Relaxed surfaces of Sr2Au3Sn5 (Cmc21)

Miller indices refer to the conventional cell with roughly a = 4.7 Å, b = 27.4 Å, c = 7.8 Å. A slab's termination, or an adsorbate's site, needn't be the most stable one. Unless it was free, the lattice is the bulk crystal's, which may come from another functional.

A (132) slab (24 Au, 40 Sn and 16 Sr atoms), relaxed in r2SCAN+rVV10 with the first 37 atoms held:
80
Lattice="12.2233 0 0 5.4536 14.3154 0 0 0 25.94" pbc="T T F"
Au 7.59 1.654 11.018
Au 14.363 10.912 11.026
Sn 4.986 11.576 10.979
Sn 6.587 6.399 11.308
Au 9.789 5.972 11.353
Sr 10.865 2.304 11.512
Sn 11.55 11.266 11.454
Sr 8.296 12.235 11.521
Sr 12.59 7.843 11.647
Sn 9.28 8.696 11.605
Sn 2.07 1.424 11.696
Sn 10.947 14.302 11.689
Sr 4.753 3.387 11.871
Au 13.702 4.204 11.862
Au 6.433 9.2 12.039
Sn 14.516 13.597 12.111
Sn 3.62 8.661 12.171
Au 5.495 13.912 12.402
Sn 8.181 3.984 12.544
Sn 11.605 5.141 13.396
Sn 13.573 10.632 13.827
Au 3.955 0.711 13.866
Au 10.727 9.969 13.874
Au 6.153 5.029 14.201
Sn 2.951 5.455 14.156
Sn 7.914 10.322 14.302
Sr 7.229 1.361 14.36
Sr 4.66 11.291 14.37
Sn 10.657 0.48 14.544
Sr 8.954 6.9 14.496
Sn 5.644 7.753 14.453
Sn 7.311 13.359 14.537
Sr 1.118 2.444 14.719
Au 10.066 3.261 14.71
Au 15.021 8.257 14.888
Sn 12.208 7.718 15.02
Sn 10.88 12.653 14.959
Sn 8.523 12.437 7.915
Sn 6.825 6.981 8.009
Au 5.891 11.92 8.491
Sn 15.263 12.201 8.517
Sr 11.767 13.177 8.491
Au 11.326 2.471 8.594
Sr 2.386 3.334 8.57
Sn 9.094 0.833 8.736
Sn 9.976 7.421 8.653
Sr 3.947 8.892 8.716
Sn 12.791 9.95 8.659
Sn 5.753 2.223 8.786
Au 13.329 7.254 8.797
Sr 8.481 4.172 8.85
Sn 0.834 0.268 9.077
Au 5.252 4.973 9.184
Sn 7.263 9.619 9.171
Au 9.965 10.259 9.306
Au 3.669 0.488 9.537
Sn 11.822 5.037 9.541
Sn 3.059 6.079 10.447
Sn 4.53 3.058 15.426
Au 14.039 12.947 15.357
Sn 8.057 4.248 16.479
Au 6.986 8.944 16.67
Au 5.69 14.133 16.688
Au 2.356 4.16 16.845
Sn 11.354 4.311 17.027
Sn 9.724 9.351 16.969
Au 6.511 2.088 17.235
Sn 4.235 9.235 17.215
Sr 5.19 5.913 17.315
Sr 13.106 10.296 17.254
Sn 7.23 11.741 17.316
Sr 3.508 0.595 17.409
Sn 13.904 6.776 17.435
Au 11.044 6.976 17.381
Au 10.077 12.005 17.488
Sn 15.934 12.273 17.482
Sn 12.327 13.677 17.598
Sr 9.677 1.305 17.745
Sn 12.957 2.226 18.213
Sn 8.401 6.831 18.187

A (041) slab (18 Au, 30 Sn and 12 Sr atoms), relaxed in r2SCAN+rVV10 with the first 22 atoms held:
60
Lattice="4.7139 0 0 -2.3569 20.6588 0 0 0 30.202" pbc="T T F"
Sr 2.357 20.466 12.267
Sr 0 14.82 12.818
Au 2.357 12.427 13.209
Sr 2.357 9.265 13.488
Sn 2.357 17.139 13.593
Sn 0 3.839 13.824
Sn 0 6.977 14.039
Au 0 18.625 14.268
Sn 2.357 0.888 14.46
Sn 0 11.682 14.566
Au 2.357 5.733 14.96
Sn 2.357 14.481 15.196
Au 0 1.756 15.842
Sn 2.357 19.438 15.794
Au 0 9.212 15.983
Sn 2.357 3.378 16.442
Au 0 13.908 16.519
Sn 0 16.906 16.602
Sn 2.357 7.979 16.728
Sr 2.357 11.444 16.906
Sr 0 5.667 17.384
Sr 2.357 0.021 17.935
Sr 0.001 9.169 7.886
Sn 2.356 11.642 8.343
Sr 2.358 3.506 8.365
Au 2.357 6.875 8.563
Sn 2.359 18.789 8.816
Sn 0.002 1.135 8.902
Sn 0 15.639 9.117
Sn 0 5.842 9.308
Au -0.001 12.796 9.402
Au 0.001 20.486 9.804
Sn 2.359 9.112 10.198
Sn 2.357 13.704 10.652
Au 2.357 16.556 10.72
Au 0.001 3.413 10.854
Sn 0.001 18.113 11.232
Au 0.001 8.006 11.354
Sn 2.357 2.116 11.479
Sn 0.002 10.997 11.515
Sr 2.357 5.664 11.748
Au 2.356 18.37 18.448
Sr 2.356 15.116 18.598
Sn 0.002 2.428 18.808
Sn 0 9.774 18.934
Sn 0 12.804 19.134
Au 2.358 3.83 19.398
Sn 2.357 6.628 19.6
Sn 0 17.407 19.665
Au 2.356 11.409 20.058
Sn 2.359 20.628 20.498
Au 0 7.633 20.702
Sn -0.004 4.757 21.122
Au -0.001 14.949 21.055
Au 0.002 19.558 21.335
Sn 2.359 1.854 21.545
Sn 2.355 8.95 21.635
Sn 2.356 13.753 21.896
Sr 2.358 17.298 21.999
Sr -0.001 11.34 22.308

A (010) slab (6 Au, 10 Sn and 4 Sr atoms), relaxed in r2SCAN+rVV10:
20
Lattice="4.7139 0 0 0 7.7799 0 0 0 27.6823" pbc="T T F"
Sn 2.357 5.76 8.018
Au 0 7.218 8.156
Sn 2.357 0.983 8.301
Sr 0 3.476 8.866
Sn 0 0.222 10.756
Au 2.357 2.184 10.948
Sn 2.357 5.066 11.005
Au 0 5.63 12.43
Sn 0 2.687 12.478
Sr 2.357 0.107 13.35
Sr 2.357 3.997 14.332
Sn 0 6.577 15.204
Au 0 1.74 15.252
Sn 2.357 1.176 16.678
Au 2.357 6.074 16.735
Sn 0 4.112 16.927
Sr 0 7.366 18.816
Sn 2.357 4.873 19.382
Au 0 3.328 19.526
Sn 2.357 1.87 19.664

A (171) slab (24 Au, 40 Sn and 16 Sr atoms), relaxed in r2SCAN+rVV10 with the first 35 atoms held:
80
Lattice="9.0966 0 0 -0.547 19.5903 0 0 0 26.1189" pbc="T T F"
Sn 6.071 5.02 11.022
Sr 3.944 10.584 10.97
Sn 7.329 11.632 11.041
Sr 1.714 16.428 11.117
Sn 4.865 17.691 11.207
Sn 6.025 1.477 11.276
Sr 0.155 2.606 11.294
Sr 7.271 8.341 11.546
Sn 1.612 13.09 11.534
Sn 5.187 13.887 11.511
Au 4.092 7.207 11.565
Au 3.422 0.202 11.651
Sn 2.496 4.967 11.818
Au 0.766 10.522 12.102
Sn 7.584 16.403 12.246
Sn 0.317 19.249 12.826
Sn 8.213 5.405 13.293
Au 5.825 11.352 13.41
Au 6.709 3.027 13.483
Au 4.98 15.981 13.506
Sn 3.628 2.116 13.819
Sr 1.502 7.68 13.766
Sn 4.886 8.728 13.838
Sr 8.367 13.524 13.913
Sn 2.422 14.787 14.004
Sn 3.035 18.163 14.073
Sr 6.262 19.292 14.091
Sr 4.829 5.437 14.343
Sn 8.265 10.186 14.331
Sn 2.744 10.983 14.308
Au 1.65 4.303 14.362
Au 0.432 16.888 14.447
Sn 0.053 2.063 14.614
Au 7.419 7.618 14.898
Sn 5.141 13.5 15.042
Sn 4.266 11.139 7.597
Sr 6.413 13.589 8.074
Sn 7.761 1.014 8.188
Sn 8.199 4.461 8.206
Sn 0.922 14.367 8.206
Au 1.443 17.04 8.224
Sn 8.333 7.711 8.266
Au 1.043 2.405 8.396
Sr 2.364 5.641 8.396
Au 2.919 8.941 8.374
Sr 4.096 19.373 8.409
Sn 3.986 15.936 8.509
Sr 0.672 11.067 8.657
Sn 7.781 16.664 8.849
Sn 5.253 7.581 8.883
Au 6.524 10.09 8.885
Au 6.046 3.041 9.082
Au 3.344 13.347 9.348
Sn 0.844 19.411 9.422
Sn 3.382 2.714 9.902
Sn 1.414 8.228 10.523
Au -0.061 5.808 10.621
Au 8.299 14.279 10.566
Au 7.408 18.881 10.663
Sn 6.934 16.463 15.75
Au 2.428 13.139 16.112
Au 4.124 0.184 16.162
Au 3.197 8.625 16.194
Sn 5.867 2.32 16.312
Sn 0.795 18.804 16.556
Sr 8.134 4.942 16.651
Sn 2.317 5.933 16.715
Au 8.292 0.953 16.848
Sr 6.08 10.533 16.81
Sn 0.07 11.809 16.904
Au 7.216 13.9 16.94
Sn 0.29 8.384 16.996
Sn 0.528 15.25 16.984
Sr 3.645 16.442 16.991
Sr 2.38 2.558 17.18
Sn 5.515 7.339 17.178
Au 4.897 4.694 17.255
Sn 5.8 18.924 17.708
Sn 2.768 10.875 17.825
Sn 4.61 13.372 18.063

A (132) slab (24 Au, 40 Sn and 16 Sr atoms), relaxed in r2SCAN+rVV10 with the first 34 atoms held:
80
Lattice="12.2233 0 0 5.4536 14.3154 0 0 0 26.3622" pbc="T T F"
Sn 4.278 9.379 11.023
Sr 3.593 0.418 11.082
Sr 13.248 10.348 11.091
Sr 5.318 5.957 11.217
Sn 14.231 6.81 11.175
Sn 15.899 12.415 11.259
Sn 12.475 13.853 11.265
Sr 9.705 1.501 11.44
Au 6.43 2.317 11.432
Au 11.385 7.313 11.609
Sn 8.572 6.775 11.741
Sn 7.245 11.71 11.681
Au 10.447 12.026 11.972
Sn 0.91 2.098 12.113
Sn 4.333 3.255 12.966
Au 3.455 8.083 13.444
Sn 6.302 8.746 13.396
Au 14.36 13.14 13.435
Sn 7.903 3.569 13.725
Au 11.105 3.142 13.77
Sn 12.866 8.436 13.871
Sr 9.612 9.405 13.939
Sr 5.411 13.79 13.93
Sn 10.596 5.866 14.023
Sr 13.906 5.014 14.065
Sn 12.263 11.472 14.107
Sn 8.839 12.909 14.113
Sr 6.069 0.558 14.289
Au 2.795 1.374 14.28
Au 7.749 6.37 14.457
Sn 15.832 10.767 14.529
Sn 4.936 5.832 14.589
Au 6.811 11.082 14.82
Sn 9.497 1.155 14.961
Sn 13.464 10.512 7.537
Au 4.015 0.589 8.142
Sr 7.375 1.362 8.098
Sn 5.501 8.018 8.143
Sn 8.062 10.432 8.135
Sr 4.53 11.223 8.106
Sn 3.035 5.549 8.223
Sn 7.196 13.371 8.245
Sn 10.804 0.293 8.322
Au 5.927 5.338 8.349
Au 10.875 10.042 8.306
Sr 1.208 2.488 8.409
Sr 8.883 7.091 8.382
Sn 12.257 7.656 8.658
Sn 11.224 12.728 8.681
Au 10.191 2.964 8.895
Au 14.942 8.356 8.898
Au 14.111 12.905 9.118
Sn 4.651 3.054 9.206
Sn 7.952 4.187 9.908
Au 7.004 9.083 10.528
Au 5.807 14.034 10.595
Sn 9.807 9.613 10.719
Au 2.553 4.078 10.877
Sn 11.693 4.533 10.87
Sn 12.879 2.338 15.927
Au 12.036 6.987 16.192
Au 7.333 2.509 16.303
Au 10.687 12.362 16.256
Sn 4.43 2.513 16.496
Sn 14.717 7.485 16.532
Sn 9.332 7.525 16.844
Sr 6.068 8.411 16.835
Au 11.304 0.241 16.928
Sr 10.171 4.2 16.946
Au 3.748 5.081 16.934
Sn 11.915 9.765 16.902
Sr 13.977 12.536 16.917
Sn 6.657 5.057 17.011
Sn 8.697 10.531 17.063
Sn 5.278 11.891 17.12
Au 15.607 9.913 17.165
Sr 7.967 13.955 17.28
Sn 13.373 4.901 17.726
Sn 5.945 0.297 17.853
Sn 8.897 1.253 18.17

A (112) slab (24 Au, 40 Sn and 16 Sr atoms), relaxed in r2SCAN+rVV10 with the first 30 atoms held:
80
Lattice="12.2233 0 0 1.8179 13.6721 0 0 0 26.9974" pbc="T T F"
Sn 5.203 12.288 11.393
Sn 2.666 8.066 11.559
Sn 9.497 1.297 11.689
Au 12.043 7.427 11.744
Sn 8.627 10.881 11.686
Sr 5.976 8.824 11.953
Sn 9.23 7.862 12.088
Sn 12.196 10.279 12.246
Sn 0.698 2.606 12.282
Au 3.175 10.648 12.465
Sn 6.96 5.38 12.772
Sn 4.267 3.071 12.96
Sr 10.27 4.555 12.991
Au 7.469 2.663 13.093
Au 4.113 5.963 13.092
Sn 1.301 5.464 13.333
Au 7.088 12.043 13.664
Au 11.382 1.04 13.959
Sr 10.363 12.781 14.013
Sr 2.434 0.244 14.138
Sn 13.791 11.958 14.375
Sn 11.254 7.737 14.541
Sn 5.861 0.968 14.671
Au 8.407 7.098 14.726
Sn 4.991 10.551 14.668
Sr 2.34 8.495 14.935
Sn 5.595 7.533 15.071
Sn 8.561 9.95 15.228
Sn 9.285 2.277 15.264
Au 11.763 10.319 15.447
Sr 5.532 13.451 8.031
Sr 9.82 0.848 8.202
Au 2.241 12.804 8.228
Sn 6.281 8.236 8.412
Sn 8.989 12.384 8.402
Au 6.555 1.449 8.495
Sn 12.267 11.151 8.601
Sn 1.028 1.81 8.685
Sr 9.552 9.016 8.884
Sn 4.295 2.935 9.019
Sn 13.017 8.197 9.036
Au 3.671 7.879 9.104
Sn 3.947 10.618 9.114
Au 6.842 10.867 9.497
Sn 10.518 5.797 9.673
Sr 1.66 4.968 9.897
Sn 8.081 3.464 9.989
Au 11.129 3.072 10.13
Sn 5.033 5.68 10.115
Au 7.73 6.356 10.208
Au 10.782 12.295 10.714
Au 2.858 1.478 10.974
Sr 1.795 13.133 11.122
Sr 6.053 0.543 11.246
Sn 0.749 2.82 15.631
Sn 3.258 5.182 15.743
Au 3.706 2.443 15.876
Sr 6.586 4.251 15.9
Sn 9.944 5.131 16.194
Au 12.709 5.644 16.166
Au 3.369 11.804 16.614
Au 7.619 0.672 16.919
Sr 6.604 12.578 17.148
Sr 12.78 13.384 17.243
Sn 9.973 11.591 17.462
Sn 2.095 0.792 17.72
Au 4.6 6.766 17.658
Sn 7.317 7.209 17.838
Sn 4.904 9.589 17.797
Sn 1.357 10.171 17.755
Sr 10.716 8.232 17.902
Au 7.805 9.861 17.869
Sn 5.425 2.016 18.141
Sn 1.873 7.25 18.197
Au 12.158 2.456 18.287
Sn 9.345 2.376 18.504
Au 8.568 4.931 18.598
Sr 2.698 4.05 18.842
Sn 11.467 5.045 18.895
Sn 5.938 4.832 19.381

A (152) slab (24 Au, 40 Sn and 16 Sr atoms), relaxed in r2SCAN+rVV10 with the first 30 atoms held:
80
Lattice="12.2233 0 0 -3.1339 15.5221 0 0 0 26.0832" pbc="T T F"
Sn 1.35 11.637 10.987
Sn 4.545 3.887 11.133
Sn 5.644 8.691 11.075
Sn 7.914 11.245 11.397
Sn -0.015 8.553 11.625
Au 2.797 9.107 11.594
Sr 4.66 12.185 11.642
Au 0.319 0.427 11.832
Sn 7.969 4.868 12.183
Sn 7.311 14.186 12.186
Sr 3.593 0.975 12.437
Sn 7.021 0.076 12.456
Sn -1.343 13.416 12.471
Au 1.859 13.672 12.815
Sr 9.705 1.974 12.989
Au 2.517 4.61 12.953
Sn -0.685 5.038 12.987
Au 6.43 2.778 13.13
Au 7.091 9.526 13.539
Sr 5.318 6.395 13.586
Sn 9.938 10.187 13.614
Sn 2.008 7.241 13.701
Sn 0.91 2.438 13.759
Sn 4.278 9.795 14.024
Au -0.838 7.657 14.221
Sn 8.572 7.103 14.252
Sr 1.024 10.735 14.268
Au 5.772 14.499 14.459
Sn 4.333 3.419 14.81
Sn 3.675 12.737 14.813
Sn 6.672 7.904 8.081
Au 9.558 7.889 8.229
Sn 4.846 13.047 8.156
Sr 0.287 9.496 8.405
Sn 9.127 10.549 8.419
Sn 8.493 5.391 8.56
Au 2.25 12.443 8.638
Sn 3.667 10.015 8.717
Sn -0.623 12.809 8.771
Sr 8.079 13.721 8.799
Au 6.309 10.68 9.112
Sn -0.64 6.319 9.346
Sn 1.709 0.137 9.414
Au 3.981 1.664 9.583
Sr 7.283 2.507 9.691
Sn 10.703 1.464 9.787
Sn 2.587 14.945 9.762
Sr 1.164 3.475 10.122
Au 5.484 15.088 10.169
Au 6.216 6.062 10.293
Sn 3.109 6.494 10.448
Au 10.174 4.225 10.614
Au -1.501 11.039 10.932
Sr 8.976 7.926 11.142
Sn 7.36 12.046 14.867
Sn 0.222 14.158 15.033
Sr 9.037 15.012 14.979
Au 11.04 3.24 15.511
Au -1.796 12.171 15.535
Sn 7.997 3.483 15.553
Sr 6.039 0.564 15.728
Au 2.693 1.321 15.723
Au 3.342 7.968 16.073
Sr 1.636 4.937 16.267
Sn 9.444 1.013 16.448
Sn 10.389 5.787 16.444
Au 7.471 5.971 16.446
Sn 6.044 8.313 16.5
Sn 0.575 8.191 16.716
Sr 9.433 9.192 16.893
Au 1.942 12.96 16.918
Sn 4.846 5.545 17.115
Sn 3.561 10.583 17.227
Au 6.483 10.863 17.233
Sn 0.537 1.981 17.401
Sn -0.022 11.126 17.61
Sn 8.706 12.404 17.836
Sr 5.298 13.615 17.751
Au 8.334 15.113 17.893
Sr -0.74 14.484 18.134

A (171) slab (24 Au, 40 Sn and 16 Sr atoms), relaxed in r2SCAN+rVV10 with the first 33 atoms held:
80
Lattice="9.0966 0 0 -0.547 19.5903 0 0 0 26.4426" pbc="T T F"
Sn 5.749 5.467 11.077
Sn 4.002 11.212 11.544
Au 2.498 8.835 11.734
Au 1.614 17.16 11.661
Au 1.316 2.198 11.757
Sr 6.387 13.488 12.017
Sn 8.513 7.923 12.07
Sn 0.675 14.535 12.089
Sr 4.156 19.332 12.164
Sn 7.855 1.004 12.255
Sn 8.468 4.381 12.324
Sr 2.598 5.51 12.342
Au 6.535 10.111 12.613
Sr 0.617 11.244 12.594
Sn 4.054 15.994 12.582
Sn 7.629 16.791 12.559
Au 5.864 3.105 12.698
Sn 4.939 7.871 12.865
Au 3.208 13.426 13.149
Sn 0.93 19.307 13.293
Sn 3.306 2.563 13.873
Sn 1.56 8.309 14.341
Au 0.055 5.931 14.531
Au 8.268 14.256 14.458
Au 7.423 18.885 14.553
Sr 3.944 10.584 14.814
Sn 6.071 5.02 14.866
Sn 7.329 11.632 14.886
Sr 1.714 16.428 14.961
Sn 6.025 1.477 15.12
Sr 0.155 2.606 15.138
Sn 4.865 17.691 15.052
Sn 5.187 13.887 15.356
Sn 8.094 8.027 8.049
Sn 6.157 5.629 8.076
Sn 6.764 14.144 8.626
Sr -0.207 16.536 9.109
Au 3.558 5.394 9.215
Au 4.418 0.379 9.281
Sr 7.204 2.61 9.346
Sn 1.183 3.968 9.258
Sr 4.736 8.654 9.327
Sn 1.727 10.708 9.331
Sn 3.348 17.295 9.279
Sn 1.585 7.388 9.445
Au 5.484 11.943 9.402
Sn 6.401 18.829 9.547
Sr 3.134 13.996 9.686
Sn 7.744 10.413 9.942
Au -0.079 12.989 9.893
Sn 1.122 19.574 9.93
Au 8.326 5.947 10.077
Sn 3.835 2.778 10.426
Au 5.785 16.26 10.406
Sr 7.278 8.324 15.311
Au 3.438 0.228 15.531
Au 4.169 7.359 15.501
Sn 1.722 13.118 15.492
Sn 2.559 5.152 15.615
Au 0.679 10.572 16
Sn 7.501 16.445 16.194
Sn 0.345 19.399 16.793
Au 5.559 11.518 17.125
Au 4.692 15.978 17.094
Au 6.661 3.106 17.187
Sn 8.417 5.263 17.329
Sn 3.904 2.074 17.663
Sr 1.523 8.011 17.743
Sr 8.269 13.625 17.727
Au 1.763 3.863 17.805
Sn 4.833 8.84 17.848
Au 0.663 16.817 17.81
Sr 6.231 19.323 17.942
Sn 2.81 11.502 17.991
Sn 2.525 14.697 18.08
Sn 3.082 18.174 18.07
Sr 4.88 5.45 18.219
Sn 7.856 10.334 18.181
Au 7.378 7.627 18.261
Sn 8.894 2.263 18.727

A (152) slab (24 Au, 40 Sn and 16 Sr atoms), relaxed in r2SCAN+rVV10 with the first 29 atoms held:
80
Lattice="12.2233 0 0 -3.1339 15.5221 0 0 0 26.0832" pbc="T T F"
Sn -0.406 6.787 11.133
Sn 0.692 11.591 11.075
Sn 2.962 14.145 11.397
Sn 7.256 11.453 11.625
Au -2.154 12.006 11.594
Sr -0.292 15.085 11.642
Au 7.59 3.327 11.832
Sn 5.493 1.564 12.186
Sn 3.017 7.768 12.183
Sr 10.865 3.875 12.437
Sn 9.063 0.793 12.471
Sn 2.07 2.976 12.456
Au 0.041 1.05 12.815
Sr 4.753 4.874 12.989
Au 9.789 7.509 12.953
Sn 6.587 7.937 12.987
Au 1.479 5.678 13.13
Au 2.139 12.426 13.539
Sr 0.366 9.295 13.586
Sn 4.986 13.087 13.614
Sn 9.28 10.141 13.701
Sn 8.181 5.337 13.759
Sn -0.673 12.695 14.024
Au 6.433 10.557 14.221
Sn 3.62 10.003 14.252
Sr 8.296 13.635 14.268
Au 3.955 1.877 14.459
Sn 1.857 0.114 14.813
Sn -0.618 6.318 14.81
Sn 2.925 0.478 8.156
Au 4.778 10.87 8.29
Sr 7.667 12.353 8.425
Sn 4.23 13.5 8.442
Sn -1.206 12.866 8.746
Sn 9.749 0.126 8.75
Sr 6.2 1.11 8.768
Sn 3.511 8.425 8.779
Au -2.73 15.22 8.812
Au 1.342 13.717 9.193
Sn 8.927 3.031 9.359
Sn 6.656 9.158 9.394
Au 11.223 4.529 9.585
Sr 2.316 5.394 9.678
Sn 0.715 2.259 9.841
Sn 5.746 4.355 9.794
Au 3.646 2.479 10.165
Sr 8.459 6.347 10.16
Au 1.219 8.956 10.414
Sn -1.764 9.407 10.41
Au 5.23 7.067 10.602
Au 5.72 13.938 10.944
Sr 3.975 10.888 11.134
Sn 8.505 14.427 11.147
Sn 2.468 14.969 14.849
Sn 10.642 1.523 15.046
Sr 7.21 2.469 15.014
Au 5.423 15.153 15.382
Au 9.952 4.161 15.596
Au 6.111 6.099 15.581
Sn 3.074 6.36 15.62
Sr 1.094 3.49 15.792
Au -1.684 10.942 16.11
Sr 8.785 7.959 16.211
Au 2.401 8.872 16.399
Sn 1.064 11.312 16.371
Sn 4.503 3.892 16.459
Sn 5.354 8.654 16.453
Sn 7.793 11.185 16.729
Au 0.123 0.294 16.916
Sr 4.475 12.054 16.872
Sn -0.203 8.387 17.111
Au 1.674 13.79 17.242
Sn -1.311 13.522 17.301
Sn 7.928 5 17.52
Sn 7.053 14.205 17.567
Sr 3.591 1.002 17.73
Sn 3.927 15.365 17.833
Au 6.65 2.567 17.944
Sn 10.965 5.523 17.861
Sr 9.871 2.117 18.252

A (112) slab (24 Au, 40 Sn and 16 Sr atoms), relaxed in r2SCAN+rVV10 with the first 28 atoms held:
80
Lattice="12.2233 0 0 1.8179 13.6721 0 0 0 27.4586" pbc="T T F"
Au 6.811 10.977 11.588
Sn 10.596 5.709 11.895
Sn 7.903 3.4 12.082
Sr 1.682 4.884 12.114
Au 11.105 2.993 12.216
Au 7.749 6.293 12.215
Sn 4.936 5.793 12.456
Au 10.724 12.372 12.787
Au 2.795 1.369 13.082
Sr 1.776 13.111 13.135
Sr 6.069 0.573 13.261
Sn 5.203 12.288 13.498
Sn 2.666 8.066 13.664
Sn 9.497 1.297 13.794
Au 12.043 7.427 13.849
Sn 8.627 10.881 13.791
Sr 5.976 8.824 14.058
Sn 9.23 7.862 14.194
Sn 0.698 2.606 14.387
Sn 12.196 10.279 14.351
Au 3.175 10.648 14.57
Sn 6.96 5.38 14.877
Sn 4.267 3.071 15.065
Sr 10.27 4.555 15.096
Au 7.469 2.663 15.198
Au 4.113 5.963 15.197
Sn 1.301 5.464 15.438
Au 7.088 12.043 15.769
Sn 9.836 8.405 7.497
Sr 13.08 9.442 8.004
Sn 3.929 11.237 8.093
Sn 4.379 8.318 8.159
Au 7.261 8.155 8.393
Sn 8.223 3.269 8.497
Sn 7.129 10.898 8.548
Sn 1.938 6.27 8.731
Au 10.159 10.885 8.811
Sr 5.338 5.181 9.08
Sn 11.353 3.823 9.237
Au 11.388 6.731 9.324
Sn 8.683 6.006 9.364
Au 2.369 3.631 9.463
Au 2.23 12.61 9.943
Sr 5.479 13.641 9.929
Sr 9.783 0.759 10.07
Au 6.578 1.81 10.206
Sn 8.788 12.677 10.435
Sn 0.863 1.627 10.67
Sn 12.226 11.2 10.736
Sn 6.144 8.378 10.843
Au 3.392 7.705 10.88
Sr 9.525 9.023 11.113
Sn 12.895 8.232 11.211
Sn 3.773 10.59 11.232
Sn 4.341 2.93 11.361
Au 11.307 1.04 16.007
Sr 10.341 12.824 16.031
Sr 2.406 0.17 16.151
Sn 13.745 11.913 16.459
Sn 5.796 1.003 16.79
Au 8.333 7.072 16.771
Sn 11.049 7.675 16.964
Sn 5.122 10.328 17.005
Sr 2.233 8.507 17.105
Sn 5.545 7.309 17.341
Sn 8.243 9.875 17.321
Au 11.65 10.362 17.385
Sn 9.398 2.392 17.623
Au 3.621 2.378 17.926
Au 12.341 5.343 17.855
Sn 3.026 5.089 17.973
Sn 0.366 2.612 18.079
Sr 6.533 4.127 18.079
Au 3.526 12.025 18.477
Au 7.82 0.407 18.701
Sn 9.735 5.326 18.682
Sr 6.688 12.573 19.208
Sn 9.893 11.344 19.285
Sr 12.782 13.351 19.279
Sn 2.046 0.842 19.687

A (133) slab (30 Au, 50 Sn and 20 Sr atoms), relaxed in r2SCAN+rVV10 with the first 38 atoms held:
100
Lattice="15.319 0 0 -6.5273 14.7616 0 0 0 26.3074" pbc="T T F"
Sn 1.797 5.125 11.292
Sr 7.859 5.638 11.409
Sn 2.855 8.802 11.449
Au 13.04 2.491 11.514
Sr -1.67 5.863 11.721
Au 8.429 8.962 11.653
Au 4.36 6.385 11.79
Au 2.538 2.049 11.943
Sn 4.902 3.516 11.912
Sn 10.735 3.961 11.909
Sn 8.112 2.302 11.996
Sn -1.943 11.695 12.129
Au 2.256 14.279 12.108
Sn 3.889 11.891 12.529
Sr 8.286 14.573 12.545
Sr 5.284 0.191 12.608
Sn 11.346 0.524 13.016
Sn 0.109 3.058 12.958
Au -4.248 12.703 13.27
Sn 8.683 11.158 13.404
Sn -0.379 8.679 13.496
Sr 5.683 9.191 13.613
Au 10.864 6.045 13.718
Sn 0.68 12.355 13.653
Sr -3.845 9.417 13.925
Au 6.254 12.516 13.857
Au 2.184 9.939 13.994
Au 0.362 5.602 14.147
Sn 2.727 7.069 14.115
Sn 8.559 7.515 14.113
Sn 5.936 5.856 14.2
Sn 2.409 0.487 14.332
Au 6.608 3.071 14.312
Sn 8.241 0.684 14.733
Sr 12.637 3.365 14.749
Sr 3.108 3.745 14.812
Sn 9.171 4.077 15.219
Sn -2.067 6.612 15.162
Sn 8.184 4.694 7.91
Sn 2.349 4.543 7.963
Sr -2.698 7.389 8.127
Sr 3.301 7.887 8.335
Au 6.742 6.891 8.486
Sn -1.682 10.578 8.644
Sn 9.256 7.85 8.691
Sn 12.894 3.969 8.973
Sn 3.91 1.998 9.147
Sr 9.949 2.13 9.054
Au -0.027 5.551 9.085
Sn 4.915 5.071 9.199
Sr 0.397 2.212 9.388
Au 10.513 5.375 9.459
Sn 7.161 0.099 9.6
Sn 12.842 0.433 9.564
Sn 0.196 8.296 9.62
Au 6.624 2.894 9.664
Sn 3.756 13.513 9.677
Au 8.692 13.769 9.735
Au -1.555 13.115 9.77
Au 4.367 10.83 10.051
Sr -4.806 10.991 10.123
Sn 6.038 8.686 10.303
Sr 1.105 11.501 10.404
Sn -4.014 14.285 10.538
Sn 7.012 11.727 10.835
Au -2.022 9.127 11.148
Sn 10.891 7.607 11.239
Au 0.06 1.531 15.416
Sn -2.366 12.097 15.424
Sn 12.973 0.058 15.493
Sn 5.095 1.114 15.715
Sr 3.467 12.741 15.784
Au 8.848 9.679 15.912
Au 10.515 1.487 16.08
Au -1.723 9.326 16.06
Au -0.037 13.507 16.108
Sr 9.122 12.924 16.248
Sn 6.316 10.906 16.42
Au 4.296 6.71 16.46
Sn 3.544 9.374 16.477
Sn 0.356 3.972 16.747
Sn 0.636 10.775 16.717
Sr 0.789 7.28 17.005
Sn 7.04 7.593 16.977
Sr 10.661 7.135 17.137
Sn 5.717 4.538 17.265
Au 13.135 4.8 17.383
Sn -4.066 10.389 17.419
Au 8.36 5.14 17.609
Sn 1.825 0.959 17.673
Au 5.958 13.254 17.721
Au -3.523 13.056 17.776
Sr 7.716 1.918 17.943
Au 4.129 2.417 17.885
Sn 10.715 3.626 18.033
Sn 2.854 4.825 18.345
Sr 13.582 1.652 18.384
Sn 10.471 0.092 18.609
Sn 1.385 13.159 18.625
Sn -1.402 14.542 18.581
